Relaxed structures: I4/mcm Ta2B(101) on R-3m Bi3Se4(0001)

6 cells of Ta2B(101) on 8 of Bi3Se4(0001), with [10-1] along [10-10]; the film is strained by +0.0% and −0.7% in the plane and +0.3% along its normal. The learned potential PET-MAD placed the film on the substrate, for up to three pairs of terminations. DFT then relaxed up to 6 Å on each side of the interface, with the rest of the substrate held and the rest of the film rigid, and the same atoms of each slab alone.

The interface (42 B, 24 Bi, 32 Se and 84 Ta atoms), relaxed in r2SCAN+rVV10:
182
Lattice="0 7.4947 0 -17.3082 0 0 0 0 38.4" pbc="T T F"
Se -12.983 0.002 7.185
Se -8.656 0.002 7.185
Se -4.329 0.002 7.185
Se -0.002 0.002 7.185
Se -15.147 3.749 7.185
Se -10.82 3.749 7.185
Se -6.493 3.749 7.185
Se -2.166 3.749 7.185
Bi -12.98 2.499 8.578
Bi -8.654 2.499 8.578
Bi -4.326 2.499 8.578
Bi 0.001 2.499 8.578
Bi -15.144 6.246 8.578
Bi -10.817 6.246 8.578
Bi -6.49 6.246 8.578
Bi -2.163 6.246 8.578
Se -15.146 1.25 10.563
Se -10.819 1.25 10.563
Se -6.492 1.25 10.563
Se -2.164 1.25 10.563
Se -12.982 4.997 10.563
Se -8.655 4.997 10.563
Se -4.328 4.997 10.563
Se -0.001 4.997 10.563
Bi -12.981 0 12.194
Bi -8.654 0 12.194
Bi -4.327 0 12.194
Bi 0 0 12.194
Bi -15.145 3.747 12.194
Bi -10.818 3.747 12.194
Bi -6.491 3.747 12.194
Bi -2.163 3.747 12.194
Se -12.974 2.499 13.711
Se -8.622 2.525 13.71
Se -4.345 2.46 13.699
Se -15.127 6.223 13.734
Se -10.847 6.205 13.651
Se -17.292 2.469 13.781
Se -2.111 6.164 13.81
Se -6.519 6.301 13.853
Bi -0.012 5.398 15.59
Bi -7.258 0.807 15.796
Bi -10.164 0.091 16.426
Bi -0.353 0.889 16.547
Bi -9.453 4.646 16.896
Se -1.887 3.745 16.979
Bi -14.591 0.764 17.134
Bi -4.098 5.271 17.239
Se -3.166 0.543 17.533
Bi -12.03 2.88 17.547
Se -5.847 3.099 17.766
Se -15.506 3.419 17.797
Se -6.623 6.76 18.087
Se -12.156 6.268 18.567
Se -8.684 2.202 18.798
Se -0.166 6.072 18.847
Ta -7.763 4.633 19.424
Ta -10.713 0.778 19.49
Ta -4.885 0.877 19.477
Ta -16.435 0.995 19.484
Ta -2.12 4.439 19.496
Ta -13.716 4.495 19.497
Ta -2.151 0.093 19.983
Ta -13.705 0.168 20.045
Ta -10.694 3.874 20.011
B -12.657 2.429 20.113
B -1.091 2.445 20.137
Ta -16.558 3.829 20.149
Ta -4.963 3.855 20.106
B -15.486 6.207 20.134
Ta -7.872 0.091 20.173
B -9.675 6.222 20.152
B -3.995 6.199 20.177
B -6.88 2.422 20.256
Ta -14.618 2.345 21.441
Ta -3.083 2.323 21.395
Ta -11.729 6.08 21.388
Ta -5.933 6.081 21.436
Ta -8.878 2.347 21.491
B -12.611 3.72 21.495
Ta -0.209 6.092 21.488
B -15.573 7.454 21.524
B -6.89 3.713 21.553
B -1.121 3.712 21.601
B -9.766 7.455 21.598
B -3.972 7.475 21.563
Ta -11.633 1.577 22.004
Ta -5.856 1.555 22.04
Ta -0.102 1.581 22.042
Ta -14.509 5.319 22.03
Ta -8.724 5.323 22.03
Ta -2.974 5.336 22.037
Ta -13.639 0.184 23.214
Ta -2.087 0.177 23.245
Ta -16.523 3.928 23.238
Ta -10.755 3.933 23.22
Ta -4.984 3.919 23.218
Ta -7.867 0.178 23.257
B -15.526 1.741 23.643
B -9.762 1.739 23.649
B -3.979 1.737 23.631
B -12.631 5.486 23.607
B -6.867 5.486 23.645
B -1.095 5.484 23.657
Ta -13.588 3.2 23.863
Ta -7.821 3.194 23.889
Ta -2.059 3.193 23.867
Ta -16.468 6.944 23.887
Ta -10.71 6.937 23.867
Ta -4.936 6.936 23.875
Ta -11.693 1.708 25.111
Ta -5.924 1.708 25.111
Ta -0.154 1.708 25.111
Ta -14.578 5.456 25.111
Ta -8.808 5.456 25.111
Ta -3.039 5.456 25.111
B -15.54 3.218 25.423
B -9.771 3.218 25.423
B -4.002 3.218 25.423
B -12.656 6.965 25.423
B -6.886 6.965 25.423
B -1.117 6.965 25.423
Ta -14.58 0.977 25.729
Ta -8.81 0.977 25.729
Ta -3.041 0.977 25.729
Ta -11.695 4.724 25.729
Ta -5.926 4.724 25.729
Ta -0.157 4.724 25.729
Ta -13.589 3.229 26.987
Ta -7.82 3.229 26.987
Ta -2.05 3.229 26.987
Ta -16.474 6.977 26.987
Ta -10.704 6.977 26.987
Ta -4.935 6.977 26.987
B -12.642 0.895 27.155
B -6.872 0.895 27.155
B -1.103 0.895 27.155
B -15.526 4.642 27.155
B -9.757 4.642 27.155
B -3.988 4.642 27.155
Ta -16.538 2.493 27.609
Ta -10.768 2.493 27.609
Ta -4.999 2.493 27.609
Ta -13.653 6.24 27.609
Ta -7.884 6.24 27.609
Ta -2.114 6.24 27.609
Ta -14.499 1.117 28.795
Ta -8.729 1.117 28.795
Ta -2.96 1.117 28.795
Ta -11.614 4.864 28.795
Ta -5.845 4.864 28.795
Ta -0.075 4.864 28.795
B -12.63 2.736 29.27
B -6.861 2.736 29.27
B -1.091 2.736 29.27
B -15.515 6.484 29.27
B -9.745 6.484 29.27
B -3.976 6.484 29.27
Ta -11.745 0.355 29.456
Ta -5.976 0.355 29.456
Ta -0.206 0.355 29.456
Ta -14.63 4.102 29.456
Ta -8.86 4.102 29.456
Ta -3.091 4.102 29.456
Ta -16.55 2.568 30.725
Ta -10.781 2.568 30.725
Ta -5.012 2.568 30.725
Ta -13.666 6.315 30.725
Ta -7.896 6.315 30.725
Ta -2.127 6.315 30.725
B -15.491 0.247 30.758
B -9.721 0.247 30.758
B -3.952 0.247 30.758
B -12.606 3.995 30.758
B -6.837 3.995 30.758
B -1.067 3.995 30.758
Ta -13.658 1.856 31.217
Ta -7.888 1.856 31.217
Ta -2.119 1.856 31.217
Ta -16.542 5.604 31.217
Ta -10.773 5.604 31.217
Ta -5.004 5.604 31.217

The strained slab of I4/mcm Ta2B(101) alone (42 B and 84 Ta atoms), relaxed in r2SCAN+rVV10:
126
Lattice="0 7.4947 0 -17.3082 0 0 0 0 25.6" pbc="T T F"
Ta -16.508 0.837 7.011
Ta -10.739 0.837 7.011
Ta -4.969 0.837 7.011
Ta -13.624 4.584 7.011
Ta -7.854 4.584 7.011
Ta -2.085 4.584 7.012
Ta -13.662 0.064 7.524
Ta -7.892 0.064 7.524
Ta -2.123 0.064 7.524
B -12.625 2.433 7.472
B -6.856 2.433 7.472
B -1.086 2.432 7.471
Ta -16.546 3.811 7.524
Ta -10.777 3.811 7.524
Ta -5.007 3.811 7.524
B -15.51 6.18 7.472
B -9.74 6.18 7.472
B -3.971 6.18 7.472
Ta -14.624 2.308 8.747
Ta -8.854 2.308 8.748
Ta -3.085 2.308 8.748
Ta -11.739 6.056 8.747
Ta -5.97 6.056 8.748
Ta -0.2 6.056 8.748
B -12.639 3.681 8.978
B -6.87 3.681 8.978
B -1.101 3.681 8.979
B -15.524 7.428 8.978
B -9.755 7.429 8.978
B -3.985 7.428 8.978
Ta -11.635 1.545 9.423
Ta -5.866 1.545 9.423
Ta -0.097 1.545 9.423
Ta -14.52 5.293 9.423
Ta -8.751 5.293 9.423
Ta -2.981 5.293 9.423
Ta -13.635 0.142 10.61
Ta -7.866 0.142 10.61
Ta -2.096 0.142 10.61
Ta -16.52 3.889 10.61
Ta -10.75 3.889 10.61
Ta -4.981 3.889 10.61
B -15.523 1.681 10.998
B -9.754 1.68 10.998
B -3.984 1.681 10.998
B -12.638 5.428 10.998
B -6.869 5.428 10.998
B -1.1 5.428 10.998
Ta -13.605 3.152 11.245
Ta -7.835 3.152 11.245
Ta -2.066 3.152 11.245
Ta -16.49 6.899 11.245
Ta -10.72 6.899 11.245
Ta -4.951 6.899 11.245
Ta -11.695 1.677 12.493
Ta -5.925 1.677 12.493
Ta -0.156 1.677 12.493
Ta -14.579 5.425 12.493
Ta -8.81 5.425 12.493
Ta -3.041 5.425 12.493
B -15.542 3.187 12.804
B -9.773 3.187 12.804
B -4.003 3.187 12.804
B -12.658 6.934 12.804
B -6.888 6.934 12.804
B -1.119 6.934 12.804
Ta -14.582 0.946 13.111
Ta -8.812 0.946 13.111
Ta -3.043 0.946 13.111
Ta -11.697 4.693 13.111
Ta -5.928 4.693 13.111
Ta -0.158 4.693 13.111
Ta -13.591 3.198 14.368
Ta -7.822 3.198 14.368
Ta -2.052 3.198 14.368
Ta -16.476 6.946 14.368
Ta -10.706 6.946 14.368
Ta -4.937 6.946 14.368
B -12.643 0.864 14.537
B -6.874 0.864 14.537
B -1.105 0.864 14.537
B -15.528 4.611 14.537
B -9.759 4.611 14.537
B -3.989 4.611 14.537
Ta -16.539 2.461 14.991
Ta -10.77 2.461 14.991
Ta -5.001 2.461 14.991
Ta -13.655 6.209 14.991
Ta -7.885 6.209 14.991
Ta -2.116 6.209 14.991
Ta -14.501 1.086 16.177
Ta -8.731 1.086 16.177
Ta -2.962 1.086 16.177
Ta -11.616 4.833 16.177
Ta -5.846 4.833 16.177
Ta -0.077 4.833 16.177
B -12.632 2.705 16.651
B -6.862 2.705 16.651
B -1.093 2.705 16.651
B -15.516 6.453 16.651
B -9.747 6.453 16.651
B -3.978 6.453 16.651
Ta -11.747 0.324 16.838
Ta -5.977 0.324 16.838
Ta -0.208 0.324 16.838
Ta -14.631 4.071 16.838
Ta -8.862 4.071 16.838
Ta -3.093 4.071 16.838
B -15.492 0.216 18.139
B -9.723 0.216 18.139
B -3.954 0.216 18.139
Ta -16.552 2.537 18.106
Ta -10.783 2.537 18.106
Ta -5.013 2.537 18.106
B -12.608 3.964 18.139
B -6.838 3.964 18.139
B -1.069 3.964 18.139
Ta -13.668 6.284 18.106
Ta -7.898 6.284 18.106
Ta -2.129 6.284 18.106
Ta -13.659 1.825 18.598
Ta -7.89 1.825 18.598
Ta -2.121 1.825 18.598
Ta -16.544 5.573 18.598
Ta -10.775 5.573 18.598
Ta -5.005 5.573 18.598
